Relaxed structures from a DFT study of a free-standing 0.58 nm diameter [110] nanowire of WSi2 (I4/mmm); 9 atoms per repeat

They can include metastable forms, forms that only their symmetry keeps from distorting, and reference structures, such as a clean host or a free molecule. Many lattices were held, and may come from another functional.

A wire (6 Si and 3 W atoms), relaxed in PBEsol:
9
Lattice="4.5451 0 0 0 16.3 0 0 -8.15 14.1162" pbc="T F F"
Si 2.273 3.349 5.043
Si 0 6.322 5.646
W 2.273 5.441 6.242
W 0 3.824 6.367
W 2.273 2.503 7.302
Si 0 1.444 7.412
Si 0 5.797 8.03
Si 2.273 4.622 8.571
Si 0 3.373 8.911

A wire (6 Si and 3 W atoms), relaxed in r2SCAN:
9
Lattice="4.5451 0 0 0 16.3 0 0 -8.15 14.1162" pbc="T F F"
Si 2.272 3.336 5.014
Si 0 6.352 5.684
W 2.273 5.429 6.203
W 0 3.831 6.384
W 2.273 2.487 7.267
Si 0 1.445 7.457
Si 0 5.817 8.069
Si 2.273 4.596 8.499
Si 0 3.382 8.948

A wire (6 Si and 3 W atoms, net moment 2 μB), relaxed in r2SCAN:
9
Lattice="4.5451 0 0 0 16.3 0 0 -8.15 14.1162" pbc="T F F"
Si 2.272 3.375 5.121
Si 0 6.3 5.617
W 0 3.747 6.151
W 2.273 5.503 6.427
Si 0 1.443 7.372
W 2.273 2.574 7.485
Si 0 5.661 7.886
Si 0 3.384 8.708
Si 2.273 4.689 8.756
